Relaxed structures: F-43m GaAs(100) on Cmcm BaZnOS(010)

6 cells of GaAs(100) on 4 of BaZnOS(010), with [011] along [100]; the film is strained by +1.7% and −1.6% in the plane and −0.1% along its normal. The learned potential PET-MAD placed the film on the substrate, for up to three pairs of terminations. DFT then relaxed up to 6 Å on each side of the interface, with the rest of the substrate held and the rest of the film rigid, and the same atoms of each slab alone.

The interface (48 As, 24 Ba, 48 Ga, 24 O, 24 S and 24 Zn atoms), relaxed in r2SCAN+rVV10:
192
Lattice="-7.8639 0 0 -3.932 -12.1887 0 0 0 53.76" pbc="T T F"
S -9.831 -10.664 6.861
S -5.899 -10.664 6.861
S -5.899 -4.57 6.861
S -1.967 -4.57 6.861
Zn -7.866 -10.667 8.029
Zn -3.934 -10.667 8.029
Ba -9.828 -7.621 8.029
Ba -5.896 -7.621 8.029
Zn -7.866 -4.573 8.029
Zn -3.934 -4.573 8.029
Ba -5.896 -1.527 8.029
Ba -1.965 -1.527 8.029
O -7.868 -9.116 9.323
O -3.936 -9.116 9.323
O -7.867 -6.131 9.312
O -3.935 -6.131 9.312
O -7.868 -3.021 9.323
O -3.936 -3.021 9.323
O -7.867 -0.036 9.312
O -3.935 -0.036 9.312
Zn -7.864 -7.619 10.611
Zn -3.932 -7.619 10.611
Zn -7.864 -1.524 10.611
Zn -3.932 -1.524 10.611
Ba -9.826 -10.663 10.667
Ba -5.894 -10.663 10.667
Ba -5.894 -4.569 10.667
Ba -1.962 -4.569 10.667
S -9.83 -7.618 11.807
S -5.898 -7.618 11.807
S -5.898 -1.524 11.807
S -1.966 -1.524 11.807
S -7.864 -10.665 13.259
S -3.932 -10.665 13.259
S -7.864 -4.571 13.259
S -3.932 -4.571 13.259
Ba -7.864 -7.618 14.371
Ba -3.932 -7.618 14.371
Ba -7.864 -1.524 14.371
Ba -3.932 -1.524 14.371
Zn -9.83 -10.665 14.478
Zn -5.898 -10.665 14.478
Zn -5.898 -4.571 14.478
Zn -1.966 -4.571 14.478
O -9.83 -9.142 15.742
O -5.898 -9.142 15.742
O -5.898 -6.094 15.742
O -1.966 -6.094 15.742
O -5.898 -3.047 15.742
O -1.966 -3.047 15.742
O -5.898 0 15.742
O -1.966 0 15.742
Zn -9.83 -7.618 17.006
Zn -5.898 -7.618 17.006
Zn -5.898 -1.524 17.006
Zn -1.966 -1.524 17.006
Ba -7.864 -10.665 17.114
Ba -3.932 -10.665 17.114
Ba -7.864 -4.571 17.114
Ba -3.932 -4.571 17.114
S -7.864 -7.618 18.226
S -3.932 -7.618 18.226
S -7.864 -1.524 18.226
S -3.932 -1.524 18.226
S -9.829 -10.665 19.605
S -5.897 -10.669 19.606
S -5.93 -4.57 19.73
S -1.933 -4.572 19.724
Zn -7.863 -10.659 20.799
Zn -3.93 -10.691 20.798
Ba -9.817 -7.615 20.784
Ba -5.908 -7.616 20.78
Ba -5.908 -1.529 20.776
Ba -1.953 -1.534 20.78
Zn -3.929 -4.58 20.91
Zn -7.867 -4.579 21.037
O -3.932 -9.172 22.021
O -3.934 -0.011 21.995
O -7.861 -9.168 22.097
O -7.859 -0.011 22.078
O -3.932 -6.054 22.191
O -3.925 -3.134 22.226
O -7.864 -6.069 22.332
O -7.869 -3.113 22.362
Zn -3.932 -7.66 23.282
Zn -3.931 -1.502 23.281
Ba -9.828 -10.671 23.449
Ba -5.894 -10.665 23.448
Zn -7.861 -7.704 23.442
Zn -7.86 -1.458 23.442
Ba -5.859 -4.576 23.706
Ba -2.006 -4.57 23.72
S -9.902 -7.759 24.526
S -5.822 -7.756 24.53
S -5.822 -1.392 24.527
S -2.037 -1.383 24.525
Ga -3.92 -8.416 26.226
Ga -3.923 -0.737 26.224
As -3.925 -10.773 26.609
As -7.859 -10.569 26.611
As -7.861 -6.836 26.942
As -7.86 -2.337 26.935
As -3.928 -6.205 26.991
As -3.925 -2.95 26.984
Ga -7.856 -4.587 27.202
Ga -9.824 -10.673 28.166
Ga -5.891 -10.671 28.165
Ga -9.861 -6.589 28.448
Ga -5.859 -6.591 28.448
Ga -5.857 -2.571 28.442
Ga -1.996 -2.57 28.445
As -9.83 -8.694 29.712
As -5.887 -8.694 29.712
As -5.887 -0.465 29.708
As -1.967 -0.463 29.707
As -5.904 -4.579 29.866
As -1.95 -4.579 29.867
Ga -7.859 -8.655 31.168
Ga -3.926 -8.665 31.176
Ga -7.859 -0.502 31.166
Ga -3.927 -0.493 31.174
Ga -7.859 -4.578 31.269
Ga -3.927 -4.579 31.253
As -7.859 -10.673 32.59
As -3.927 -10.673 32.59
As -7.859 -6.61 32.59
As -3.927 -6.61 32.59
As -7.859 -2.547 32.59
As -3.927 -2.547 32.59
Ga -9.825 -10.673 34.026
Ga -5.893 -10.673 34.026
Ga -9.825 -6.61 34.026
Ga -5.893 -6.61 34.026
Ga -5.893 -2.548 34.026
Ga -1.961 -2.548 34.026
As -9.825 -8.642 35.413
As -5.893 -8.642 35.413
As -5.893 -4.579 35.413
As -1.961 -4.579 35.413
As -5.893 -0.516 35.413
As -1.961 -0.516 35.413
Ga -7.859 -8.642 36.849
Ga -3.927 -8.642 36.849
Ga -7.859 -4.579 36.849
Ga -3.927 -4.579 36.849
Ga -7.859 -0.516 36.849
Ga -3.927 -0.516 36.849
As -7.859 -10.673 38.236
As -3.927 -10.673 38.236
As -7.859 -6.61 38.236
As -3.927 -6.61 38.236
As -7.859 -2.547 38.236
As -3.927 -2.547 38.236
Ga -9.825 -10.673 39.672
Ga -5.893 -10.673 39.672
Ga -9.825 -6.61 39.672
Ga -5.893 -6.61 39.672
Ga -5.893 -2.548 39.672
Ga -1.961 -2.548 39.672
As -9.825 -8.642 41.059
As -5.893 -8.642 41.059
As -5.893 -4.579 41.059
As -1.961 -4.579 41.059
As -5.893 -0.516 41.059
As -1.961 -0.516 41.059
Ga -7.859 -8.642 42.495
Ga -3.927 -8.642 42.495
Ga -7.859 -4.579 42.495
Ga -3.927 -4.579 42.495
Ga -7.859 -0.516 42.495
Ga -3.927 -0.516 42.495
As -7.862 -10.67 43.87
As -3.928 -10.676 43.872
As -7.86 -6.613 43.872
As -3.93 -6.607 43.87
As -3.928 -2.55 43.872
As -7.862 -2.544 43.87
Ga -9.826 -10.67 45.339
Ga -5.896 -10.672 45.337
Ga -9.828 -6.609 45.337
Ga -5.894 -6.607 45.339
Ga -5.896 -2.547 45.337
Ga -1.962 -2.544 45.339
As -10.136 -8.638 46.82
As -5.58 -8.639 46.823
As -6.204 -4.575 46.82
As -1.648 -4.577 46.823
As -5.58 -0.514 46.823
As -2.272 -0.512 46.82
Ga -7.858 -8.642 46.938
Ga -3.926 -4.579 46.938
Ga -7.858 -0.516 46.938

The strained slab of F-43m GaAs(100) alone (48 As and 48 Ga atoms), relaxed in r2SCAN+rVV10:
96
Lattice="-7.8639 0 0 -3.932 -12.1887 0 0 0 33.6" pbc="T T F"
Ga -3.929 -8.639 6.653
Ga -7.861 -4.576 6.652
Ga -3.928 -0.514 6.653
As -3.928 -10.932 6.768
As -7.861 -10.409 6.767
As -7.86 -6.87 6.768
As -3.929 -6.346 6.767
As -3.928 -2.807 6.768
As -7.861 -2.283 6.767
Ga -9.826 -10.671 8.307
Ga -5.895 -10.671 8.307
Ga -9.827 -6.608 8.307
Ga -5.894 -6.608 8.307
Ga -5.895 -2.545 8.307
Ga -1.962 -2.545 8.307
As -9.824 -8.639 9.721
As -5.895 -8.639 9.721
As -5.892 -4.576 9.721
As -1.963 -4.577 9.721
As -5.895 -0.514 9.721
As -1.96 -0.513 9.721
Ga -7.86 -8.639 11.16
Ga -3.928 -8.639 11.158
Ga -7.86 -4.576 11.158
Ga -3.927 -4.576 11.16
Ga -7.859 -0.513 11.16
Ga -3.928 -0.513 11.158
As -7.86 -10.671 12.546
As -3.928 -10.671 12.546
As -7.86 -6.608 12.546
As -3.928 -6.608 12.546
As -7.86 -2.545 12.546
As -3.928 -2.545 12.546
Ga -9.825 -10.671 13.982
Ga -5.893 -10.671 13.982
Ga -9.825 -6.608 13.982
Ga -5.893 -6.608 13.982
Ga -5.893 -2.545 13.982
Ga -1.962 -2.545 13.982
As -9.826 -8.639 15.369
As -5.894 -8.639 15.369
As -5.894 -4.576 15.369
As -1.962 -4.576 15.369
As -5.894 -0.513 15.369
As -1.962 -0.513 15.369
Ga -7.859 -8.639 16.805
Ga -3.927 -8.639 16.805
Ga -7.859 -4.576 16.805
Ga -3.927 -4.576 16.805
Ga -7.859 -0.513 16.805
Ga -3.927 -0.513 16.805
As -7.86 -10.671 18.192
As -3.928 -10.671 18.192
As -7.86 -6.608 18.192
As -3.928 -6.608 18.192
As -7.86 -2.545 18.192
As -3.928 -2.545 18.192
Ga -9.825 -10.671 19.628
Ga -5.893 -10.671 19.628
Ga -9.825 -6.608 19.628
Ga -5.893 -6.608 19.628
Ga -5.893 -2.545 19.628
Ga -1.962 -2.545 19.628
As -9.826 -8.639 21.015
As -5.894 -8.639 21.015
As -5.894 -4.576 21.015
As -1.962 -4.576 21.015
As -5.894 -0.513 21.015
As -1.962 -0.513 21.015
Ga -7.859 -8.639 22.451
Ga -3.927 -8.639 22.451
Ga -7.859 -4.576 22.451
Ga -3.927 -4.576 22.451
Ga -7.859 -0.513 22.451
Ga -3.927 -0.513 22.451
As -7.863 -10.668 23.826
As -3.929 -10.673 23.828
As -7.861 -6.611 23.828
As -3.931 -6.605 23.826
As -7.863 -2.542 23.826
As -3.929 -2.548 23.828
Ga -9.827 -10.667 25.295
Ga -5.897 -10.67 25.293
Ga -9.829 -6.607 25.293
Ga -5.895 -6.605 25.295
Ga -5.897 -2.544 25.293
Ga -1.963 -2.542 25.295
As -10.137 -8.636 26.776
As -5.58 -8.637 26.779
As -6.205 -4.573 26.776
As -1.648 -4.574 26.779
As -5.58 -0.511 26.779
As -2.273 -0.51 26.776
Ga -7.859 -8.64 26.894
Ga -3.927 -4.577 26.894
Ga -7.859 -0.514 26.894

The interface (48 As, 24 Ba, 48 Ga, 24 O, 24 S and 24 Zn atoms), relaxed in r2SCAN+rVV10:
192
Lattice="-7.8639 0 0 -3.932 -12.1887 0 0 0 56" pbc="T T F"
S -9.831 -10.664 7.079
S -5.899 -10.664 7.079
S -5.899 -4.57 7.079
S -1.967 -4.57 7.079
Zn -7.866 -10.667 8.246
Zn -3.934 -10.667 8.246
Ba -9.828 -7.621 8.247
Ba -5.896 -7.621 8.247
Zn -7.866 -4.573 8.246
Zn -3.934 -4.573 8.246
Ba -5.896 -1.527 8.247
Ba -1.965 -1.527 8.247
O -7.868 -9.116 9.541
O -3.936 -9.116 9.541
O -7.867 -6.131 9.53
O -3.935 -6.131 9.53
O -7.868 -3.021 9.541
O -3.936 -3.021 9.541
O -7.867 -0.036 9.53
O -3.935 -0.036 9.53
Zn -7.864 -7.619 10.829
Zn -3.932 -7.619 10.829
Zn -7.864 -1.524 10.829
Zn -3.932 -1.524 10.829
Ba -9.826 -10.663 10.885
Ba -5.894 -10.663 10.885
Ba -5.894 -4.569 10.885
Ba -1.962 -4.569 10.885
S -9.83 -7.618 12.024
S -5.898 -7.618 12.024
S -5.898 -1.524 12.024
S -1.966 -1.524 12.024
S -7.864 -10.665 13.476
S -3.932 -10.665 13.476
S -7.864 -4.571 13.476
S -3.932 -4.571 13.476
Ba -7.864 -7.618 14.588
Ba -3.932 -7.618 14.588
Ba -7.864 -1.524 14.588
Ba -3.932 -1.524 14.588
Zn -9.83 -10.665 14.696
Zn -5.898 -10.665 14.696
Zn -5.898 -4.571 14.696
Zn -1.966 -4.571 14.696
O -9.83 -9.142 15.96
O -5.898 -9.142 15.96
O -5.898 -6.094 15.96
O -1.966 -6.094 15.96
O -5.898 -3.047 15.96
O -1.966 -3.047 15.96
O -5.898 0 15.96
O -1.966 0 15.96
Zn -9.83 -7.618 17.224
Zn -5.898 -7.618 17.224
Zn -5.898 -1.524 17.224
Zn -1.966 -1.524 17.224
Ba -7.864 -10.665 17.331
Ba -3.932 -10.665 17.331
Ba -7.864 -4.571 17.331
Ba -3.932 -4.571 17.331
S -7.864 -7.618 18.443
S -3.932 -7.618 18.443
S -7.864 -1.524 18.443
S -3.932 -1.524 18.443
S -9.852 -10.644 19.907
S -5.919 -10.645 19.911
S -5.92 -4.629 19.895
S -1.981 -4.626 19.9
Ba -9.852 -7.639 21.035
Ba -5.92 -7.639 21.038
Ba -5.92 -1.54 21.024
Ba -1.982 -1.538 21.029
Zn -3.954 -10.677 21.132
Zn -7.89 -10.644 21.128
Zn -7.882 -4.62 21.111
Zn -3.956 -4.617 21.106
O -7.883 -3.098 22.346
O -3.96 -3.079 22.321
O -3.962 -0.011 22.317
O -0.023 -0.04 22.349
O -7.897 -9.107 22.438
O -3.961 -9.131 22.404
O -3.961 -6.132 22.424
O -7.891 -6.12 22.461
Zn -3.963 -1.519 23.634
Ba -9.866 -10.723 23.703
Ba -5.936 -10.723 23.699
Zn -3.964 -7.656 23.728
Ba -5.932 -4.536 23.67
Ba -1.991 -4.535 23.654
Zn -7.888 -1.559 23.692
Zn -7.901 -7.628 23.779
S -5.896 -1.616 24.814
S -2.025 -1.61 24.804
S -9.901 -7.592 25.027
S -5.906 -7.593 25.018
As -7.916 -11.096 26.296
As -3.986 -11.004 26.264
As -7.925 -4.672 26.307
Ga -5.227 -7.704 27.33
Ga -2.761 -7.704 27.33
Ga -9.912 -11.737 27.407
Ga -5.923 -11.744 27.403
Ga -6.285 -3.58 27.566
Ga -1.71 -3.587 27.562
As -5.983 -9.611 28.742
As -5.878 -5.695 28.74
As -2.133 -5.692 28.742
As -9.891 -9.611 28.751
As -5.986 -1.536 28.816
As -2.026 -1.543 28.811
Ga -7.938 -5.668 30.107
Ga -4.009 -9.669 30.188
Ga -7.936 -9.59 30.193
Ga -4.007 -1.567 30.244
Ga -4.008 -5.63 30.282
Ga -7.941 -1.562 30.289
As -7.94 -11.673 31.58
As -4.009 -11.685 31.616
As -4.008 -7.67 31.635
As -7.94 -7.615 31.62
As -7.939 -3.639 31.591
As -4.008 -3.587 31.631
Ga -9.906 -11.707 33.05
Ga -5.974 -11.707 33.05
Ga -9.906 -7.644 33.05
Ga -5.974 -7.644 33.05
Ga -5.974 -3.581 33.05
Ga -2.042 -3.581 33.05
As -9.906 -9.675 34.437
As -5.974 -9.675 34.437
As -5.974 -5.612 34.437
As -2.042 -5.612 34.437
As -5.974 -1.549 34.437
As -2.042 -1.549 34.437
Ga -7.94 -9.675 35.873
Ga -4.008 -9.675 35.873
Ga -7.94 -5.612 35.873
Ga -4.008 -5.612 35.873
Ga -7.94 -1.55 35.873
Ga -4.008 -1.55 35.873
As -7.94 -11.707 37.26
As -4.008 -11.707 37.26
As -7.94 -7.644 37.26
As -4.008 -7.644 37.26
As -7.94 -3.581 37.26
As -4.008 -3.581 37.26
Ga -9.906 -11.707 38.696
Ga -5.974 -11.707 38.696
Ga -9.906 -7.644 38.696
Ga -5.974 -7.644 38.696
Ga -5.974 -3.581 38.696
Ga -2.042 -3.581 38.696
As -9.906 -9.675 40.083
As -5.974 -9.675 40.083
As -5.974 -5.612 40.083
As -2.042 -5.612 40.083
As -5.974 -1.549 40.083
As -2.042 -1.549 40.083
Ga -7.94 -9.675 41.519
Ga -4.008 -9.675 41.519
Ga -7.94 -5.612 41.519
Ga -4.008 -5.612 41.519
Ga -7.94 -1.55 41.519
Ga -4.008 -1.55 41.519
As -7.94 -11.707 42.906
As -4.008 -11.707 42.906
As -7.94 -7.644 42.906
As -4.008 -7.644 42.906
As -7.94 -3.581 42.906
As -4.008 -3.581 42.906
Ga -9.884 -11.702 44.342
Ga -5.997 -11.702 44.346
Ga -9.929 -7.639 44.346
Ga -5.952 -7.639 44.342
Ga -5.997 -3.576 44.346
Ga -2.02 -3.576 44.342
As -9.908 -9.673 45.754
As -5.979 -9.669 45.756
As -5.976 -5.61 45.754
As -2.047 -5.606 45.756
As -5.979 -1.543 45.756
As -2.044 -1.548 45.754
Ga -4.01 -10.192 47.093
Ga -7.944 -9.153 47.1
Ga -7.942 -6.129 47.093
Ga -4.012 -5.09 47.1
Ga -4.01 -2.067 47.093
Ga -7.944 -1.027 47.1
As -4.043 -11.699 48.872
As -7.975 -7.636 48.872
As -4.043 -3.573 48.872

The strained slab of F-43m GaAs(100) alone (48 As and 48 Ga atoms), relaxed in r2SCAN+rVV10:
96
Lattice="-7.8639 0 0 -3.932 -12.1887 0 0 0 38.4" pbc="T T F"
As -8.039 -12.121 7.572
As -8.036 -2.888 7.737
As -0.176 -0.41 7.709
Ga -9.919 -12.083 8.986
Ga -6.16 -12.081 8.986
Ga -6.507 -3.417 9.549
Ga -1.704 -3.417 9.549
Ga -5.333 -7.768 9.833
Ga -2.879 -7.768 9.833
As -9.998 -9.922 10.56
As -6.082 -9.923 10.559
As -6.103 -5.591 10.659
As -2.111 -5.59 10.657
As -6.024 -1.495 10.879
As -2.187 -1.496 10.879
Ga -8.04 -9.745 12.028
Ga -4.109 -9.765 12.065
Ga -4.107 -5.596 12.143
Ga -8.039 -5.687 12.174
Ga -8.038 -1.573 12.229
Ga -4.106 -1.608 12.296
As -8.039 -7.744 13.513
As -4.108 -7.697 13.504
As -8.039 -11.711 13.566
As -4.107 -11.716 13.575
As -8.039 -3.645 13.564
As -4.107 -3.646 13.603
Ga -10.005 -11.754 14.993
Ga -6.073 -11.754 14.993
Ga -10.005 -7.691 14.993
Ga -6.073 -7.691 14.993
Ga -6.073 -3.628 14.993
Ga -2.141 -3.628 14.993
As -10.005 -9.722 16.38
As -6.073 -9.722 16.38
As -6.073 -5.659 16.38
As -2.141 -5.659 16.38
As -6.073 -1.596 16.38
As -2.141 -1.596 16.38
Ga -8.039 -9.722 17.816
Ga -4.107 -9.722 17.816
Ga -8.039 -5.659 17.816
Ga -4.107 -5.659 17.816
Ga -8.039 -1.597 17.816
Ga -4.107 -1.597 17.816
As -8.039 -11.754 19.203
As -4.107 -11.754 19.203
As -8.039 -7.691 19.203
As -4.107 -7.691 19.203
As -8.039 -3.628 19.203
As -4.107 -3.628 19.203
Ga -10.005 -11.754 20.639
Ga -6.073 -11.754 20.639
Ga -10.005 -7.691 20.639
Ga -6.073 -7.691 20.639
Ga -6.073 -3.628 20.639
Ga -2.141 -3.628 20.639
As -10.005 -9.722 22.026
As -6.073 -9.722 22.026
As -6.073 -5.659 22.026
As -2.141 -5.659 22.026
As -6.073 -1.596 22.026
As -2.141 -1.596 22.026
Ga -8.039 -9.722 23.462
Ga -4.107 -9.722 23.462
Ga -8.039 -5.659 23.462
Ga -4.107 -5.659 23.462
Ga -8.039 -1.597 23.462
Ga -4.107 -1.597 23.462
As -8.039 -11.754 24.849
As -4.107 -11.754 24.849
As -8.039 -7.691 24.849
As -4.107 -7.691 24.849
As -8.039 -3.628 24.849
As -4.107 -3.628 24.849
Ga -9.983 -11.749 26.285
Ga -6.096 -11.749 26.289
Ga -10.028 -7.686 26.289
Ga -6.051 -7.686 26.285
Ga -6.096 -3.623 26.289
Ga -2.119 -3.623 26.285
As -10.007 -9.72 27.697
As -6.077 -9.716 27.699
As -6.075 -5.657 27.697
As -2.145 -5.653 27.699
As -6.077 -1.59 27.699
As -2.143 -1.595 27.697
Ga -4.109 -10.239 29.036
Ga -8.043 -9.2 29.042
Ga -8.041 -6.176 29.036
Ga -4.111 -5.137 29.042
Ga -4.109 -2.114 29.036
Ga -8.043 -1.074 29.042
As -4.142 -11.746 30.815
As -8.074 -7.683 30.815
As -4.142 -3.62 30.815
